Relaxed structures from a DFT study of an O vacancy near the interface of SiO2 on Si(111)

They can include metastable forms and reference structures, such as a clean host or a free molecule. Learned potentials proposed many of the starting structures, and made any amorphous part.

A periodic cell (H6O84Si182, charge +1, net moment 1 μB), relaxed in r2SCAN:
272
Lattice="11.5491 0 0 0 13.3358 0 -0.2515 0.7446 30.4363" pbc="T T T"
Si 1.966 3.448 0.641
Si 7.552 0.2 0.66
Si 11.339 0.224 0.706
Si 9.487 3.706 0.666
Si 11.527 6.904 0.725
Si 3.72 6.979 0.739
Si 1.83 10.285 0.707
Si 9.567 10.264 0.684
Si 5.588 10.381 0.702
Si 3.758 0.363 0.8
Si 5.621 3.611 0.755
Si 7.66 6.879 0.786
Si 11.449 2.503 1.323
Si 7.566 9.18 1.32
Si 7.585 2.475 1.356
Si 1.871 5.717 1.429
Si 1.802 12.526 1.433
Si 5.663 5.846 1.472
Si 11.475 9.142 1.483
Si 3.736 9.189 1.531
Si 9.463 12.457 1.528
Si 9.591 5.863 1.594
Si 5.643 12.536 1.58
Si 3.788 2.497 1.725
Si 7.599 9.157 3.738
Si 7.631 2.489 3.771
Si 11.448 2.503 3.754
Si 1.856 5.777 3.808
Si 5.685 5.84 3.834
Si 11.468 9.142 3.835
Si 1.823 12.501 3.808
Si 9.571 5.805 3.926
Si 3.761 9.17 3.87
Si 5.672 12.504 3.913
Si 9.51 12.475 3.867
Si 3.776 2.501 4.016
Si 1.804 1.375 4.628
Si 9.54 1.38 4.59
Si 7.607 4.705 4.602
Si 11.494 4.686 4.642
Si 1.84 8.015 4.601
Si 5.697 8.06 4.616
Si 9.521 8.062 4.607
Si 7.595 11.351 4.63
Si 11.457 11.373 4.613
Si 5.725 1.385 4.673
Si 3.776 4.738 4.681
Si 3.732 11.392 4.654
Si 1.822 1.37 6.996
Si 5.723 1.376 7.018
Si 9.549 1.378 6.961
Si 3.783 4.724 7.021
Si 7.625 4.709 6.964
Si 11.489 4.696 6.993
Si 1.85 8.024 6.96
Si 9.54 8.047 6.979
Si 5.708 8.051 6.979
Si 3.756 11.38 7.009
Si 7.621 11.354 6.987
Si 11.467 11.37 6.972
Si 9.547 3.598 7.748
Si 7.638 0.245 7.766
Si 11.452 0.25 7.779
Si 3.77 0.272 7.779
Si 1.856 3.593 7.78
Si 5.714 3.603 7.772
Si 3.779 6.944 7.774
Si 7.62 6.93 7.773
Si 11.473 6.929 7.756
Si 1.829 10.244 7.759
Si 5.69 10.267 7.781
Si 9.55 10.262 7.784
Si 3.782 0.267 10.15
Si 1.864 3.595 10.13
Si 5.735 3.599 10.116
Si 9.558 3.6 10.1
Si -0.055 6.928 10.121
Si 3.789 6.931 10.124
Si 7.63 6.929 10.142
Si 1.836 10.235 10.115
Si 5.708 10.264 10.139
Si 9.563 10.261 10.15
Si 7.64 13.579 10.123
Si 11.459 13.58 10.141
Si -0.079 2.482 10.879
Si 3.807 2.514 10.895
Si 7.654 2.466 10.89
Si 1.872 5.815 10.92
Si 5.698 5.807 10.921
Si 9.569 5.823 10.893
Si 3.773 9.151 10.894
Si 7.637 9.157 10.927
Si 1.845 12.455 10.884
Si 5.713 12.483 10.935
Si -0.08 9.132 10.959
Si 9.535 12.476 10.966
Si -0.063 2.481 13.223
Si 3.831 2.539 13.24
Si 7.679 2.459 13.241
Si 9.594 5.823 13.244
Si 3.781 9.146 13.237
Si 1.848 12.435 13.233
Si 1.896 5.814 13.286
Si 5.7 5.793 13.282
Si -0.081 9.12 13.339
Si 7.653 9.156 13.29
Si 5.721 12.483 13.307
Si 9.521 12.479 13.341
Si 1.903 1.363 13.838
Si 5.73 1.404 14.025
Si -0.037 4.694 14.025
Si 7.671 4.691 13.951
Si 5.712 8.035 13.977
Si 3.785 11.352 14.039
Si 9.594 1.381 14.114
Si 1.888 8.03 14.079
Si 9.525 8.002 14.145
Si -0.102 11.361 14.073
Si 3.785 4.722 14.198
Si 7.606 11.343 14.191
Si 1.956 1.337 16.119
Si 7.704 4.656 16.268
Si 5.719 8.029 16.299
Si 5.738 1.416 16.368
Si 0.007 4.699 16.372
Si 1.915 8.033 16.439
Si 3.767 11.336 16.391
Si 11.401 11.349 16.432
Si 9.638 1.397 16.505
Si 9.499 7.932 16.544
Si 7.575 11.312 16.614
Si 3.798 4.726 16.651
Si 3.825 13.58 17.034
Si 1.793 10.275 17.125
Si 0.103 13.606 17.064
Si 7.634 13.63 17.134
Si 1.843 3.439 17.153
Si 5.823 3.639 17.202
Si 9.632 3.671 17.219
Si 7.474 6.779 17.205
Si -0.011 6.914 17.168
Si 3.884 7.039 17.35
Si 5.583 10.144 17.303
Si 9.522 10.149 17.32
H 3.77 13.63 18.513
O 0.611 13.757 18.638
O 1.568 2.976 18.732
O 7.442 0.513 18.759
O 6.148 3.884 18.818
O 6.956 6.455 18.769
O 1.681 10.336 18.759
O 9.728 3.917 18.856
O 5.281 9.836 18.921
O 4.19 7.416 18.958
O 9.598 9.929 18.97
Si 1.245 1.608 19.542
Si 0.175 6.83 19.495
Si 6.601 5.164 19.717
H 1.199 5.842 19.915
Si 4.576 8.716 19.894
O 10.245 6.303 20.017
O 0.612 8.296 20.09
O 7.97 11.63 20.053
Si 8.058 13.237 20.1
Si 9.558 4.832 20.191
Si 1.641 9.557 20.168
O 2.577 1.079 20.29
O 9.597 13.682 20.256
Si 8.931 10.37 20.375
O 7.974 4.887 20.529
O 3.167 9.177 20.54
O 0.144 1.88 20.687
O 5.387 5.369 20.789
O 8.021 9.235 21.072
O 5.562 8.506 21.194
O 1.137 10.613 21.274
O 7.237 13.788 21.339
Si 10.655 0.844 21.364
O 10.063 10.746 21.448
O 10.28 4.159 21.45
O 4.804 1.47 21.562
Si 3.201 1.506 21.709
O -0.102 12.901 21.943
Si -0.097 11.289 22.041
O 2.689 3.004 22.093
Si 6.758 9.184 22.082
Si 6.114 0.946 22.338
Si 5.215 5.505 22.391
O 9.938 1.734 22.518
O 1.493 7.139 22.582
O 6.363 10.659 22.644
Si 10.408 3.271 22.774
O 3.987 6.473 22.836
O 6.637 6.065 22.887
H 0.708 7.552 22.947
O 2.701 13.838 22.891
O 6.773 2.132 23.212
O 5.071 4.114 23.22
O 0.361 3.257 23.302
O 5.677 13.082 23.306
Si 1.936 3.423 23.472
O 7.194 8.425 23.473
Si 2.549 6.447 23.594
O 0.014 10.873 23.59
O 9.544 3.944 23.942
O 2.239 4.912 23.927
Si 6.092 11.65 23.889
Si 6.041 3.209 24.146
Si 7.112 6.955 24.129
Si 2.318 0.812 24.443
O 2.417 2.412 24.645
O 8.502 6.296 24.689
O 0.79 13.733 24.734
O 4.858 11.165 24.807
H 9.902 13.124 24.793
O 2.332 11.004 24.95
O 7.369 11.827 24.887
O 7.173 4.045 24.956
Si 8.648 4.701 25.002
Si 0.759 10.671 24.996
O 2.447 7.162 25.052
O 5.137 2.441 25.25
O 6.035 6.88 25.352
O 0.684 9.108 25.362
O 3.34 13.357 25.417
Si 3.585 11.766 25.598
Si 11.11 13.151 25.611
Si 1.594 8.013 26.12
O 0.044 11.656 26.07
O 9.303 4.474 26.48
Si 7.562 12.074 26.474
O 5.091 4.622 26.559
Si 4.879 3.038 26.732
Si 5.721 6.075 26.723
O 7.499 13.654 26.85
O 10.8 0.764 26.891
O 8.971 11.403 26.92
O 0.487 7.22 27.019
O 2.678 8.651 27.134
O 3.807 11.514 27.187
O 6.426 11.326 27.327
O 3.421 2.88 27.368
O 7.119 5.856 27.522
O 4.646 6.882 27.578
O 5.887 2.273 27.738
O 9.495 7.007 27.69
O 10.577 9.388 27.759
Si 9.413 3.706 27.875
Si 7.215 1.413 28.004
O 8.41 2.495 28.029
Si 10.877 7.807 27.986
Si 3.88 8.18 28.103
Si 9.255 10.301 28.092
Si 5.052 10.951 28.055
Si -0.189 1.557 28.166
O 1.405 1.552 28.16
O 10.88 3.133 28.159
O 4.976 9.349 28.191
Si 8.294 6.323 28.486
Si 2.631 2.452 28.69
O 9.006 4.851 29.113
O 7.177 0.723 29.46
O 10.827 0.852 29.511
O 2.072 3.761 29.503
O 11.283 7.538 29.519
O 3.274 7.822 29.545
O 9.469 11.124 29.478
O 3.547 1.488 29.622
O 7.679 7.259 29.614
O 5.064 11.53 29.555
H 5.227 4.329 29.705
H 1.602 10.981 29.651

A periodic cell (H6O84Si182), relaxed in r2SCAN:
272
Lattice="11.5491 0 0 0 13.3358 0 -0.2515 0.7446 30.4363" pbc="T T T"
Si 1.983 3.459 0.646
Si 9.493 3.718 0.635
Si 9.643 10.32 0.63
Si 7.569 0.207 0.658
Si 11.353 0.247 0.724
Si 11.538 6.913 0.718
Si 1.847 10.279 0.713
Si 5.606 10.38 0.673
Si 3.776 0.359 0.813
Si 5.631 3.628 0.77
Si 7.656 6.888 0.763
Si 3.734 6.985 0.755
Si 7.63 9.204 1.175
Si 7.598 2.483 1.35
Si 11.461 2.525 1.321
Si 1.88 5.728 1.433
Si 1.813 12.525 1.43
Si 5.674 5.858 1.499
Si 11.49 9.148 1.489
Si 3.761 9.199 1.537
Si 9.482 12.475 1.538
Si 9.593 5.877 1.57
Si 5.665 12.529 1.574
Si 3.803 2.498 1.727
Si 7.61 9.171 3.649
Si 11.456 2.518 3.748
Si 7.64 2.496 3.764
Si 1.865 5.784 3.81
Si 5.689 5.849 3.85
Si 11.479 9.144 3.834
Si 1.832 12.506 3.805
Si 9.574 5.818 3.903
Si 3.775 9.172 3.872
Si 5.688 12.505 3.907
Si 9.518 12.487 3.869
Si 3.785 2.507 4.017
Si 1.811 1.382 4.622
Si 9.551 1.39 4.588
Si 7.617 4.713 4.596
Si 11.495 4.7 4.635
Si 1.851 8.021 4.603
Si 5.726 8.078 4.6
Si 9.513 8.079 4.581
Si 7.608 11.342 4.614
Si 3.744 11.397 4.648
Si 11.465 11.377 4.608
Si 5.735 1.388 4.665
Si 3.782 4.743 4.686
Si 1.827 1.376 6.99
Si 5.731 1.38 7.01
Si 9.555 1.387 6.957
Si -0.058 4.705 6.986
Si 3.787 4.729 7.022
Si 7.633 4.715 6.958
Si 1.859 8.028 6.958
Si 5.719 8.06 6.964
Si 9.542 8.054 6.957
Si 3.764 11.385 7.003
Si 7.627 11.357 6.973
Si 11.473 11.375 6.966
Si 9.552 3.605 7.747
Si 11.475 6.938 7.747
Si 7.644 0.247 7.758
Si 3.775 0.278 7.773
Si 11.457 0.255 7.774
Si 1.858 3.6 7.777
Si 5.721 3.608 7.766
Si 7.627 6.937 7.766
Si 3.791 6.952 7.768
Si 1.836 10.249 7.755
Si 5.698 10.273 7.776
Si 9.554 10.265 7.775
Si 11.462 0.248 10.136
Si 3.785 0.272 10.144
Si 1.865 3.599 10.127
Si 5.739 3.602 10.11
Si 9.561 3.605 10.097
Si -0.054 6.933 10.113
Si 3.794 6.936 10.118
Si 7.634 6.934 10.135
Si 1.84 10.239 10.111
Si 5.711 10.269 10.134
Si 9.566 10.264 10.141
Si 7.643 13.582 10.115
Si -0.077 2.486 10.878
Si 3.809 2.519 10.891
Si 7.656 2.469 10.886
Si 1.875 5.821 10.914
Si 5.702 5.811 10.918
Si 9.572 5.827 10.89
Si 3.777 9.155 10.892
Si 7.64 9.161 10.924
Si 1.848 12.459 10.882
Si 5.715 12.488 10.932
Si -0.077 9.136 10.954
Si 9.538 12.478 10.96
Si -0.063 2.483 13.222
Si 3.832 2.543 13.237
Si 7.679 2.461 13.237
Si 9.595 5.825 13.241
Si 3.782 9.149 13.235
Si 1.848 12.438 13.23
Si 1.896 5.818 13.281
Si 5.701 5.796 13.279
Si -0.08 9.122 13.335
Si 7.654 9.159 13.287
Si 5.721 12.486 13.304
Si 9.52 12.48 13.336
Si 1.903 1.366 13.837
Si 7.671 4.693 13.949
Si 5.73 1.407 14.023
Si -0.035 4.697 14.024
Si 5.713 8.038 13.977
Si 3.784 11.355 14.039
Si 9.593 1.382 14.112
Si 1.888 8.033 14.078
Si 9.526 8.004 14.143
Si -0.103 11.363 14.07
Si 3.785 4.725 14.197
Si 7.605 11.347 14.19
Si 1.954 1.337 16.118
Si 7.699 4.658 16.266
Si 5.717 8.03 16.3
Si 5.735 1.419 16.367
Si 0.006 4.699 16.372
Si 1.913 8.036 16.44
Si 3.763 11.336 16.392
Si 11.395 11.348 16.429
Si 9.635 1.397 16.503
Si 9.498 7.929 16.54
Si 7.571 11.315 16.613
Si 3.793 4.728 16.652
Si 3.823 13.582 17.033
Si 1.787 10.277 17.128
Si 0.099 13.605 17.061
Si 7.631 13.633 17.137
Si 1.839 3.435 17.159
Si 5.819 3.641 17.203
Si 9.628 3.672 17.216
Si 7.471 6.78 17.206
Si -0.012 6.913 17.172
Si 5.579 10.145 17.305
Si 9.515 10.146 17.317
Si 3.881 7.042 17.353
H 3.769 13.634 18.512
O 0.608 13.749 18.634
O 1.566 2.965 18.736
O 7.435 0.521 18.761
O 6.141 3.888 18.819
O 6.953 6.456 18.769
O 1.668 10.341 18.762
O 9.72 3.919 18.852
O 5.275 9.839 18.922
O 4.186 7.421 18.96
O 9.584 9.914 18.964
Si 1.241 1.596 19.546
Si 0.17 6.83 19.5
Si 6.593 5.167 19.721
H 1.19 5.842 19.927
Si 4.57 8.721 19.899
O 10.237 6.303 20.012
O 7.96 11.627 20.026
O 0.606 8.297 20.091
Si 8.046 13.232 20.1
Si 9.552 4.83 20.189
Si 1.63 9.562 20.172
O 2.57 1.061 20.293
O 9.585 13.677 20.26
Si 8.915 10.366 20.366
O 7.969 4.886 20.527
O 3.158 9.183 20.536
O 0.135 1.867 20.685
O 5.38 5.374 20.79
O 8.002 9.24 21.069
O 5.551 8.513 21.2
O 1.123 10.613 21.278
O 7.22 13.763 21.342
Si 10.643 0.838 21.37
O 10.28 4.153 21.44
O 10.05 10.748 21.43
O 4.791 1.432 21.575
Si 3.188 1.479 21.72
Si -0.117 11.281 22.05
O -0.119 12.894 21.951
O 2.683 2.982 22.093
Si 6.747 9.191 22.094
Si 6.107 0.926 22.355
Si 5.208 5.506 22.397
O 9.924 1.735 22.514
O 1.475 7.138 22.608
O 6.354 10.66 22.66
Si 10.399 3.271 22.772
O 3.976 6.469 22.841
O 6.632 6.067 22.883
O 2.672 13.817 22.895
H 0.742 7.616 23.003
O 6.768 2.132 23.197
O 5.068 4.11 23.213
O 0.353 3.249 23.292
O 5.688 13.076 23.341
Si 1.929 3.406 23.471
O 7.193 8.421 23.472
Si 2.54 6.438 23.61
O -0.028 10.843 23.59
O 9.535 3.954 23.928
O 2.238 4.896 23.913
Si 6.093 11.637 23.929
Si 6.038 3.204 24.142
Si 7.107 6.952 24.133
Si 2.289 0.791 24.452
O 2.399 2.394 24.646
O 8.494 6.291 24.691
O 0.758 13.722 24.736
O 4.831 11.153 24.809
H 9.874 13.111 24.833
O 7.172 4.038 24.949
O 2.302 11.01 24.896
O 7.368 11.792 24.918
Si 8.645 4.697 25.007
Si 0.736 10.652 24.995
O 2.431 7.129 25.073
O 5.132 2.435 25.241
O 6.02 6.874 25.343
O 0.695 9.087 25.346
O 3.317 13.343 25.42
Si 3.549 11.745 25.592
Si 11.092 13.13 25.638
Si 1.572 7.99 26.141
O 0.034 11.636 26.07
O 9.315 4.452 26.471
O 5.074 4.62 26.54
Si 7.565 12.038 26.519
Si 4.894 3.031 26.73
Si 5.727 6.064 26.718
O 7.541 13.644 26.844
O 10.818 0.755 26.913
O 0.449 7.22 27.024
O 8.896 11.314 27.024
O 2.672 8.611 27.147
O 3.707 11.467 27.181
O 6.298 11.435 27.298
O 3.443 2.861 27.377
O 7.144 5.807 27.468
O 4.679 6.879 27.595
O 5.93 2.283 27.715
O 9.496 6.97 27.736
O 10.528 9.391 27.804
Si 9.437 3.691 27.871
Si 7.246 1.396 27.993
O 8.451 2.469 28.031
Si 10.851 7.837 28.009
O 10.915 3.141 28.14
Si 3.889 8.17 28.112
Si 4.983 10.966 28.051
O 1.426 1.544 28.176
Si -0.17 1.56 28.177
O 4.958 9.361 28.184
Si 9.109 10.214 28.303
Si 8.274 6.291 28.483
Si 2.651 2.446 28.702
O 9.009 4.815 29.119
O 7.178 0.73 29.461
O 10.835 0.897 29.534
O 2.094 3.76 29.509
O -0.227 7.512 29.523
O 9.703 11.284 29.479
O 3.57 1.489 29.635
O 7.552 7.102 29.631
O 3.3 7.808 29.56
O 4.967 11.545 29.553
H 5.231 4.354 29.719
H 1.621 10.976 29.659

A periodic cell (H6O84Si182, charge +2), relaxed in r2SCAN:
272
Lattice="11.5491 0 0 0 13.3358 0 -0.2515 0.7446 30.4363" pbc="T T T"
Si 9.502 3.597 0.536
Si 7.594 0.194 0.64
Si 9.497 10.187 0.638
Si 11.44 0.273 0.658
Si 1.935 3.445 0.738
Si 0.02 6.855 0.712
Si 3.719 6.891 0.716
Si 1.819 10.267 0.682
Si 5.572 10.354 0.697
Si 3.763 0.395 0.766
Si 5.664 3.583 0.801
Si 7.604 6.945 0.802
Si 7.632 2.447 1.413
Si 11.439 2.499 1.427
Si 9.573 5.802 1.43
Si 11.461 9.116 1.435
Si 9.542 12.435 1.411
Si 1.845 12.51 1.428
Si 1.884 5.699 1.526
Si 5.678 5.82 1.517
Si 3.726 9.135 1.479
Si 7.536 9.199 1.471
Si 5.66 12.537 1.525
Si 3.814 2.504 1.755
Si 7.627 2.462 3.79
Si 11.45 2.485 3.802
Si 9.554 5.797 3.796
Si 3.75 9.139 3.832
Si 11.449 9.13 3.795
Si 7.582 9.166 3.826
Si 1.833 12.488 3.798
Si 9.535 12.461 3.781
Si 1.851 5.762 3.869
Si 5.679 5.819 3.863
Si 5.671 12.497 3.869
Si 3.773 2.482 4.039
Si 9.545 1.349 4.599
Si 7.628 4.694 4.594
Si 11.461 4.69 4.64
Si 1.829 8.015 4.603
Si 5.68 8.045 4.642
Si 9.523 8.031 4.595
Si 3.747 11.369 4.63
Si 7.615 11.381 4.625
Si 11.464 11.36 4.592
Si 1.809 1.356 4.656
Si 5.731 1.365 4.688
Si 3.782 4.722 4.72
Si 1.817 1.35 7.012
Si 5.713 1.357 7.026
Si 9.54 1.354 6.964
Si 3.773 4.708 7.046
Si 7.625 4.701 6.954
Si 11.464 4.694 6.988
Si 1.835 8.023 6.959
Si 5.687 8.039 6.993
Si 9.534 8.029 6.965
Si 3.754 11.365 6.989
Si 7.619 11.365 6.98
Si 11.458 11.361 6.953
Si 7.636 0.241 7.793
Si 11.447 0.234 7.792
Si 3.768 0.254 7.793
Si 1.839 3.583 7.787
Si 5.719 3.592 7.778
Si 9.541 3.582 7.756
Si 3.764 6.937 7.789
Si 7.615 6.922 7.777
Si 11.468 6.924 7.765
Si 1.826 10.243 7.758
Si 5.694 10.265 7.778
Si 9.547 10.253 7.772
Si 1.842 3.584 10.135
Si 5.724 3.588 10.119
Si 9.542 3.588 10.105
Si -0.069 6.924 10.123
Si 3.769 6.923 10.132
Si 7.614 6.924 10.142
Si 1.819 10.234 10.112
Si 5.696 10.26 10.135
Si 9.548 10.256 10.138
Si 7.624 13.571 10.139
Si 11.442 13.569 10.15
Si 3.768 0.253 10.158
Si 3.797 2.506 10.904
Si 7.644 2.459 10.91
Si 11.456 2.472 10.901
Si 1.858 5.807 10.93
Si 5.688 5.801 10.929
Si 9.56 5.818 10.896
Si 3.761 9.15 10.894
Si 7.629 9.157 10.933
Si 1.833 12.451 10.903
Si -0.091 9.132 10.961
Si 5.703 12.476 10.953
Si 9.525 12.467 10.983
Si -0.089 2.473 13.244
Si 3.811 2.531 13.25
Si 9.577 5.821 13.241
Si 3.755 9.144 13.232
Si 1.824 12.432 13.246
Si 7.657 2.449 13.254
Si 1.87 5.803 13.288
Si 5.681 5.786 13.287
Si -0.106 9.12 13.336
Si 7.634 9.16 13.295
Si 5.7 12.474 13.318
Si 9.495 12.473 13.357
Si 1.886 1.361 13.868
Si -0.057 4.692 14.045
Si 7.666 4.687 13.957
Si 5.694 8.037 13.97
Si 5.717 1.393 14.052
Si 9.572 1.376 14.147
Si 1.867 8.026 14.078
Si 3.766 11.349 14.052
Si 11.431 11.361 14.098
Si 3.768 4.718 14.209
Si 9.511 8.003 14.153
Si 7.587 11.347 14.224
Si 1.922 1.333 16.149
Si 7.692 4.646 16.266
Si 5.684 8.033 16.283
Si 5.706 1.403 16.393
Si -0.027 4.707 16.389
Si 1.869 8.025 16.428
Si 3.733 11.332 16.396
Si 9.593 1.397 16.538
Si 9.474 7.935 16.544
Si 11.367 11.351 16.453
Si 7.541 11.327 16.648
Si 3.762 4.722 16.651
Si 1.769 10.266 17.138
Si 0.07 13.612 17.101
Si 3.797 13.573 17.066
Si 1.809 3.443 17.183
Si 5.805 3.637 17.185
Si 7.453 6.786 17.179
Si -0.041 6.919 17.206
Si 7.603 13.643 17.229
Si 9.623 3.672 17.275
Si 3.851 7.044 17.336
Si 5.557 10.144 17.317
Si 9.494 10.153 17.343
H 3.752 13.601 18.545
O 6.923 6.47 18.725
O 0.544 13.782 18.674
O 7.412 0.539 18.847
O 1.506 2.993 18.751
O 6.155 3.874 18.782
O 1.657 10.3 18.764
O 9.74 3.902 18.906
O 4.13 7.428 18.932
O 5.238 9.832 18.92
O 9.567 9.933 18.98
Si 0.173 6.814 19.541
Si 1.196 1.628 19.582
Si 6.57 5.176 19.673
H 1.218 5.828 19.895
Si 4.537 8.704 19.893
O 10.256 6.271 20.067
O 0.601 8.28 20.138
O 7.987 11.668 20.081
Si 9.53 4.817 20.247
Si 1.617 9.554 20.195
Si 8.033 13.274 20.205
O 2.551 1.093 20.269
Si 8.906 10.376 20.396
O 9.545 13.794 20.372
O 7.935 4.902 20.485
O 3.143 9.173 20.56
O 5.308 5.399 20.665
O 0.131 1.905 20.752
O 7.984 9.23 21.051
O 5.542 8.45 21.152
O 1.117 10.64 21.266
Si 10.642 0.89 21.473
O 4.787 1.361 21.537
O 10.049 10.725 21.456
O 7.221 13.763 21.477
O 10.15 4.156 21.558
Si 3.19 1.449 21.705
O -0.144 12.897 21.967
O 2.747 2.946 22.147
Si 6.718 9.143 22.059
Si -0.122 11.286 22.06
Si 5.196 5.526 22.277
Si 6.02 0.847 22.434
O 1.379 6.757 22.581
O 6.283 10.61 22.587
O 10.024 1.777 22.685
O 6.646 6.108 22.673
O 3.943 6.448 22.759
O 2.662 13.752 22.843
Si 10.46 3.338 22.905
O 5.138 4.098 23.029
H 0.574 7.121 22.957
O 0.457 3.416 23.259
O 5.54 12.946 23.325
O 6.555 1.971 23.445
Si 2.022 3.37 23.541
O 7.128 8.411 23.463
Si 2.557 6.32 23.611
O -0.013 10.828 23.589
Si 6.006 11.524 23.888
Si 7.048 6.892 24.013
Si 5.983 3.295 24.141
O 2.489 4.788 24.094
O 9.737 4.014 24.165
Si 2.276 0.675 24.404
O 8.447 6.327 24.635
O 2.37 2.263 24.668
O 0.751 13.569 24.651
O 7.241 4.062 24.766
O 4.792 10.99 24.805
O 7.298 11.687 24.865
H 9.845 13.079 24.907
O 2.367 7.153 24.997
Si 0.687 10.558 25.009
O 2.274 10.826 25
Si 8.653 4.759 25.066
O 5.828 6.609 25.063
O 0.528 8.995 25.338
O 5.001 2.985 25.383
O 3.3 13.204 25.358
Si 3.531 11.621 25.595
Si 11.115 13.058 25.631
Si 1.452 7.906 26.091
O -0.006 11.549 26.083
Si 7.519 11.835 26.462
O 9.054 4.634 26.629
Si 5.8 6.339 26.664
O 10.994 0.67 26.924
Si 5.162 3.338 26.949
O 8.892 11.071 26.861
O 7.497 13.391 26.908
O 0.353 7.049 26.951
O 5.92 4.777 27.094
O 7.048 7.238 27.143
O 2.446 8.561 27.196
O 3.776 11.432 27.191
O 4.399 6.818 27.279
O 6.38 11.041 27.281
O 5.981 2.142 27.657
O 8.555 2.303 27.744
O 3.723 3.406 27.664
O 10.948 3.186 27.823
Si 7.322 1.298 27.927
O 1.612 1.843 27.869
Si 9.404 3.664 27.872
O 10.675 9.301 27.861
Si 0.014 1.697 28.009
Si 9.192 9.988 28.036
Si 4.995 10.803 28.044
O 9.463 7.016 28.127
Si 10.935 7.697 28.083
Si 3.712 8.04 28.054
Si 8.072 7.889 28.192
O 4.792 9.219 28.223
Si 2.725 2.677 28.684
O 9.137 4.354 29.324
O 7.286 0.75 29.448
O 9.165 10.835 29.435
O 11.164 1.083 29.458
O 0.061 7.484 29.536
O 3.276 7.552 29.526
O 5.117 11.425 29.529
O 3.515 1.59 29.614
O 1.992 3.828 29.589
O 7.309 7.68 29.606
H 1.592 10.989 29.626
H 5.259 4.314 29.758
